Relaxed structures: R-3c Cr2O3(01-12) on Fm-3m MgS(100)

1 cell of Cr2O3(01-12) on 2 of MgS(100), with [01-1-1] along [001]; the film is strained by +4.8% and −3.4% in the plane and −0.5% along its normal. The learned potential PET-MAD placed the film on the substrate, for up to three pairs of terminations. DFT then relaxed up to 6 Å on each side of the interface, with the rest of the substrate held and the rest of the film rigid, and the same atoms of each slab alone.

The interface (20 Cr, 14 Mg, 30 O and 14 S atoms), relaxed in r2SCAN+rVV10:
78
Lattice="3.6629 3.6629 0 -3.6629 3.6629 0 0 0 48" pbc="T T F"
S -1.833 5.491 6.883
S 1.83 5.491 6.883
Mg -0.003 3.662 7.067
Mg 3.66 3.662 7.067
Mg 1.831 1.831 9.495
Mg 1.831 5.494 9.495
S -0.001 3.66 9.575
S -0.001 7.323 9.575
Mg 0 0 12.138
S -1.831 1.832 12.138
S 1.831 1.831 12.138
Mg 0 3.663 12.138
S 0 0 14.729
Mg -1.831 1.831 14.729
Mg 1.831 1.831 14.729
S 0 3.663 14.729
Mg 0 0 17.319
S -1.831 1.831 17.319
S 1.831 1.831 17.319
Mg 0 3.663 17.319
S -0.022 0.029 19.925
Mg -1.85 1.863 19.896
S 0.027 3.642 19.925
Mg -1.801 5.477 19.895
S -1.751 5.347 22.488
S 1.68 5.577 22.49
Mg 0.077 3.554 22.589
Mg 3.552 3.744 22.59
O 0.235 2.867 24.495
O 2.864 3.903 24.497
Cr -1.525 2.033 24.875
Cr 2.028 2.143 24.873
O -1.895 3.952 25.528
O 0.284 5.436 25.529
Cr -0.034 3.655 26.271
Cr -0.012 7.297 26.274
O -0.731 1.813 26.682
O 1.808 2.938 26.676
O -0.606 4.201 28.071
O 0.537 6.722 28.077
Cr -1.316 2.362 28.473
Cr 2.36 2.361 28.472
O 0.557 2.049 29.171
O 2.045 4.227 29.168
Cr -3.388 3.898 29.893
Cr 0.245 3.901 29.857
O -1.604 3.212 30.285
O -0.516 5.776 30.28
O -0.368 0.796 31.677
O 0.723 3.358 31.672
Cr -1.127 2.671 32.101
Cr 2.507 2.673 32.065
O -1.416 4.556 32.775
O 0.81 5.953 32.79
Cr -3.141 4.177 33.464
Cr 0.551 4.174 33.5
O -0.239 2.389 33.887
O 2.335 3.488 33.893
O -2.664 3.634 35.28
O -0.092 4.735 35.285
Cr -0.88 2.949 35.673
Cr 2.813 2.947 35.708
O -1.14 1.169 36.382
O 1.087 2.566 36.397
Cr 0.798 4.565 37.133
Cr 0.814 0.89 37.16
O -1.083 3.793 37.53
O 0.049 6.338 37.532
O 0.113 1.359 38.872
O 1.266 3.876 38.859
Cr 3.084 3.092 39.312
Cr -0.663 3.179 39.31
O -2.356 2.759 40.108
O -1 5.064 40.105
Cr 0.879 1.317 40.668
Cr 1.225 4.637 40.662
O 0.313 3.051 41.101
O 2.954 4.068 41.105

The strained slab of R-3c Cr2O3(01-12) alone (20 Cr and 30 O atoms), relaxed in r2SCAN+rVV10:
50
Lattice="3.6629 3.6629 0 -3.6629 3.6629 0 0 0 30.24" pbc="T T F"
O 0.275 2.78 6.859
O 2.773 3.947 6.861
Cr -1.447 2.041 7.3
Cr 2.033 2.224 7.296
O -1.856 3.991 7.839
O 0.32 5.479 7.84
Cr -3.636 3.671 8.579
Cr 0 3.698 8.576
O -0.691 1.842 9.046
O 1.833 2.982 9.039
O -3.089 3.099 10.409
O -0.57 4.241 10.402
Cr -1.285 2.408 10.819
Cr -1.26 6.058 10.817
O 0.595 2.091 11.515
O 2.084 4.269 11.513
Cr -3.349 3.941 12.23
Cr 0.285 3.943 12.193
O -1.565 3.255 12.622
O -0.476 5.818 12.617
O -0.329 0.838 14.014
O 0.762 3.4 14.009
Cr -1.087 2.714 14.438
Cr 2.547 2.716 14.402
O -1.377 4.599 15.111
O 0.85 5.995 15.126
Cr -3.102 4.219 15.8
Cr 0.591 4.217 15.837
O -0.2 2.432 16.224
O 2.374 3.531 16.229
O -2.625 3.677 17.616
O -0.053 4.778 17.621
Cr -0.84 2.992 18.009
Cr 2.852 2.99 18.045
O -1.101 1.212 18.719
O 1.126 2.609 18.734
Cr 0.853 0.933 19.496
Cr 0.837 4.608 19.47
O -1.044 3.836 19.867
O 0.088 6.381 19.868
O 0.152 1.402 21.209
O 1.306 3.918 21.196
Cr 3.123 3.135 21.648
Cr -0.623 3.222 21.646
O -2.317 2.802 22.444
O -0.961 5.106 22.442
Cr 0.918 1.36 23.004
Cr 1.264 4.68 22.998
O 0.353 3.094 23.438
O 2.993 4.111 23.442
